Relaxed crystal structures

Hg2IF3 (Cm), relaxed in r2SCAN+D4:
{"group": "Cm", "cell": {"a": 6.278, "b": 4.833, "c": 8.047, "beta": 82.16}, "sites": [["Hg", "2a", 0, 0, 0], ["Hg", "2a", 0.4768, 0, 0.3829], ["I", "2a", 0.7583, 0, 0.5993], ["F", "2a", 0.1941, 0, 0.2669], ["F", "2a", 0.3102, 0, 0.8994], ["F", "2a", 0.6813, 0, 0.088]]}

Hg2IF3 (P3m1), relaxed in r2SCAN+D4:
{"group": "P3m1", "cell": {"a": 4.083, "c": 8.192}, "sites": [["Hg", "1a", 0, 0, 0], ["Hg", "1b", "1/3", "2/3", 0.3735], ["I", "1b", "1/3", "2/3", 0.6899], ["F", "1a", 0, 0, 0.2919], ["F", "1b", "1/3", "2/3", 0.1125], ["F", "1c", "2/3", "1/3", 0.9697]]}

Hg2BrF3 (P3m1), relaxed in r2SCAN+D4:
{"group": "P3m1", "cell": {"a": 4.02, "c": 7.895}, "sites": [["Hg", "1a", 0, 0, 0], ["Hg", "1b", "1/3", "2/3", 0.3951], ["Br", "1b", "1/3", "2/3", 0.7035], ["F", "1a", 0, 0, 0.311], ["F", "1b", "1/3", "2/3", 0.1251], ["F", "1c", "2/3", "1/3", 0.9717]]}

HgIF (Cmc21), relaxed in r2SCAN+D4:
{"group": "Cmc2_1", "cell": {"a": 5.39, "b": 7.28, "c": 8.474}, "sites": [["Hg", "4a", 0, 0.6462, 0], ["I", "4a", 0, -0.043, 0.1488], ["F", "4a", 0, 0.4126, 0.8702]]}

Hg3BrF5 (Cm), relaxed in r2SCAN+D4:
{"group": "Cm", "cell": {"a": 7.02, "b": 3.849, "c": 11.38, "beta": 82.68}, "sites": [["Hg", "2a", 0.667, 0, 0], ["Hg", "2a", 0.9539, 0, 0.2825], ["Hg", "2a", 0.2356, 0, 0.5623], ["Br", "2a", 0.0588, 0, 0.7605], ["F", "2a", 0.3428, 0, 0.9568], ["F", "2a", 0.9908, 0, 0.0793], ["F", "2a", 0.6345, 0, 0.2224], ["F", "2a", 0.2742, 0, 0.3657], ["F", "2a", 0.9119, 0, 0.4931]]}

Hg3BrF5 (Cm), relaxed in r2SCAN+D4:
{"group": "Cm", "cell": {"a": 6.244, "b": 4.275, "c": 11.346, "beta": 90.81}, "sites": [["Hg", "2a", 0, 0, 0], ["Hg", "2a", 0.7398, 0, 0.2958], ["Hg", "2a", 0.3637, 0, 0.5808], ["Br", "2a", 0.679, 0, 0.7259], ["F", "2a", 0.3074, 0, 0.933], ["F", "2a", 0.6932, 0, 0.0758], ["F", "2a", 0.0531, 0, 0.2244], ["F", "2a", 0.426, 0, 0.3652], ["F", "2a", 0.0436, 0, 0.5013]]}

Hg2CdBrF5 (P3m1), relaxed in r2SCAN+D4:
{"group": "P3m1", "cell": {"a": 3.8, "c": 11.387}, "sites": [["Hg", "1a", 0, 0, 0], ["Hg", "1b", "1/3", "2/3", 0.4256], ["Cd", "1c", "2/3", "1/3", 0.7105], ["Br", "1c", "2/3", "1/3", 0.1495], ["F", "1a", 0, 0, 0.3598], ["F", "1a", 0, 0, 0.7817], ["F", "1b", "1/3", "2/3", 0.6459], ["F", "1b", "1/3", "2/3", 0.9218], ["F", "1c", "2/3", "1/3", 0.5065]]}

HgF2 (Fm-3m), relaxed in r2SCAN+D4:
{"group": "Fm-3m", "cell": {"a": 5.535}, "sites": [["Hg", "4a", 0, 0, 0], ["F", "8c", 0.25, 0.25, 0.25]]}
